Relaxed structures: P42/m La2Pd2O5(100) on P63/mmc MoSe2(0001)

1 cell of La2Pd2O5(100) on 4 of MoSe2(0001), with [001] along [1-100]; the film is strained by +2.2% and −0.9% in the plane and −0.5% along its normal. The learned potential PET-MAD placed the film on the substrate, for up to three pairs of terminations. DFT then relaxed up to 6 Å on each side of the interface, with the rest of the substrate held and the rest of the film rigid, and the same atoms of each slab alone.

The interface (16 La, 16 Mo, 40 O, 16 Pd and 32 Se atoms), relaxed in r2SCAN+rVV10:
120
Lattice="0 5.733 0 -6.6199 0 0 0 0 64.8" pbc="T T F"
Se -4.96 0.955 6.59
Se -1.65 0.955 6.59
Se -6.615 3.822 6.59
Se -3.305 3.822 6.59
Mo -6.617 1.91 8.244
Mo -3.307 1.91 8.244
Mo -4.962 4.777 8.244
Mo -1.652 4.777 8.244
Se -4.962 0.954 9.893
Se -1.653 0.954 9.893
Se -6.617 3.821 9.893
Se -3.307 3.821 9.893
Se -3.31 1.911 13.178
Se 0 1.911 13.178
Se -4.965 4.777 13.178
Se -1.655 4.777 13.178
Mo -4.965 0.956 14.838
Mo -1.655 0.956 14.838
Mo -3.31 3.822 14.838
Mo 0 3.822 14.838
Se -3.31 1.911 16.497
Se 0 1.911 16.497
Se -4.965 4.777 16.497
Se -1.655 4.777 16.497
Se -4.965 0.956 19.741
Se -1.655 0.956 19.741
Se -3.31 3.822 19.741
Se 0 3.822 19.741
Mo -3.31 1.911 21.4
Mo 0 1.911 21.4
Mo -4.965 4.777 21.4
Mo -1.655 4.777 21.4
Se -4.965 0.956 23.06
Se -1.655 0.956 23.06
Se -3.31 3.822 23.06
Se 0 3.822 23.06
Se -6.612 1.956 26.318
Se -3.293 1.956 26.322
Se -4.955 4.799 26.329
Se -1.64 4.817 26.343
Mo -4.957 0.994 27.96
Mo -1.639 1.011 27.986
Mo -6.607 3.846 28.001
Mo -3.299 3.857 27.993
Se -6.592 1.937 29.648
Se -3.317 1.934 29.638
Se -4.96 4.828 29.638
Se -1.634 4.837 29.64
O -1.577 2.761 31.905
La -3.234 4.061 32.549
O -5.252 5.671 33.103
O -5.168 2.824 33.152
La -0.547 1.534 33.425
Pd -3.954 1.312 33.837
O -2.585 5.629 34.343
Pd -5.869 4.273 34.431
O -2.616 2.711 34.502
O -6.58 2.751 35.65
O -6.588 0.003 35.681
Pd -3.32 4.218 35.701
Pd -5.233 1.373 36.321
La -1.995 1.343 36.626
O -3.976 5.621 37.031
O -3.98 2.853 37.05
La -6.164 4.224 37.652
O -1.284 2.783 38.369
O -1.281 5.654 38.375
La -3.022 4.217 39.093
O -5.208 2.846 39.708
O -5.211 5.615 39.704
La -0.56 1.362 40.116
Pd -3.959 1.356 40.423
O -2.61 2.732 41.073
Pd -5.856 4.228 41.059
O -2.625 5.69 41.066
O -6.56 2.755 42.319
Pd -3.322 4.217 42.328
O -6.573 5.71 42.311
Pd -5.224 1.354 42.958
La -2.005 1.346 43.273
O -3.973 2.824 43.677
O -3.975 5.598 43.676
La -6.164 4.224 44.294
O -1.284 2.783 45.011
O -1.281 5.654 45.017
La -3.022 4.217 45.735
O -5.211 5.615 46.347
O -5.208 2.846 46.35
La -0.56 1.362 46.758
Pd -3.959 1.356 47.065
O -2.61 2.732 47.716
Pd -5.856 4.228 47.701
O -2.625 5.69 47.709
O -6.56 2.755 48.961
Pd -3.322 4.217 48.97
O -6.573 5.71 48.954
Pd -5.224 1.354 49.6
La -2.005 1.346 49.915
O -3.973 2.824 50.319
O -3.975 5.598 50.319
La -6.164 4.224 50.937
O -1.284 2.783 51.654
O -1.281 5.654 51.659
La -3.022 4.217 52.378
O -5.196 2.813 52.989
O -5.197 5.589 52.968
La -0.57 1.362 53.4
Pd -3.939 1.328 53.695
Pd -5.867 4.218 54.306
O -2.603 2.707 54.35
O -2.603 5.674 54.391
O -6.562 5.721 55.513
O -6.594 2.8 55.643
Pd -3.316 4.159 55.61
Pd -5.223 1.391 56.171
La -1.995 1.151 56.645
O -3.942 2.758 56.925
O -4.026 5.612 56.877
La -5.997 4.384 57.437
O -0.918 5.703 58.154

The strained slab of P42/m La2Pd2O5(100) alone (16 La, 40 O and 16 Pd atoms), relaxed in r2SCAN+rVV10:
72
Lattice="0 5.733 0 -6.6199 0 0 0 0 40.32" pbc="T T F"
O -1.639 2.757 7.029
La -3.22 4.067 7.709
O -5.258 5.701 8.241
O -5.17 2.855 8.297
La -0.562 1.589 8.557
Pd -3.962 1.336 8.986
O -2.589 5.656 9.492
O -2.621 2.742 9.649
Pd -5.872 4.307 9.575
O -6.593 0.034 10.826
O -6.583 2.785 10.796
Pd -3.326 4.248 10.85
Pd -5.237 1.403 11.465
La -1.993 1.369 11.77
O -3.983 2.881 12.198
O -3.981 5.651 12.178
La -6.168 4.251 12.797
O -1.287 2.81 13.514
O -1.284 5.68 13.52
La -3.025 4.243 14.238
O -5.214 5.641 14.85
O -5.211 2.872 14.853
La -0.563 1.388 15.261
Pd -3.962 1.382 15.568
O -2.614 2.758 16.218
Pd -5.859 4.254 16.204
O -2.628 5.716 16.212
O -6.576 0.003 17.457
O -6.563 2.781 17.464
Pd -3.326 4.243 17.473
Pd -5.227 1.38 18.103
La -2.008 1.372 18.418
O -3.976 2.851 18.822
O -3.978 5.624 18.822
La -6.168 4.251 19.439
O -1.287 2.81 20.157
O -1.284 5.68 20.162
La -3.025 4.243 20.881
O -5.211 2.872 21.496
O -5.214 5.641 21.492
La -0.563 1.388 21.903
Pd -3.962 1.382 22.21
Pd -5.859 4.254 22.846
O -2.614 2.758 22.861
O -2.628 5.716 22.854
O -6.576 0.003 24.099
O -6.563 2.781 24.107
Pd -3.326 4.243 24.115
Pd -5.227 1.38 24.745
La -2.008 1.372 25.06
O -3.976 2.851 25.465
O -3.978 5.624 25.464
La -6.168 4.251 26.082
O -1.287 2.81 26.799
O -1.284 5.68 26.805
La -3.025 4.243 27.523
O -5.2 2.84 28.134
O -5.2 5.615 28.113
La -0.573 1.389 28.545
Pd -3.942 1.354 28.84
O -2.606 2.733 29.496
Pd -5.87 4.244 29.452
O -2.607 5.7 29.536
O -6.566 0.014 30.658
O -6.597 2.826 30.788
Pd -3.319 4.185 30.755
Pd -5.226 1.417 31.316
La -1.998 1.177 31.791
O -4.029 5.638 32.022
O -3.945 2.785 32.07
La -6 4.41 32.582
O -0.921 5.729 33.3
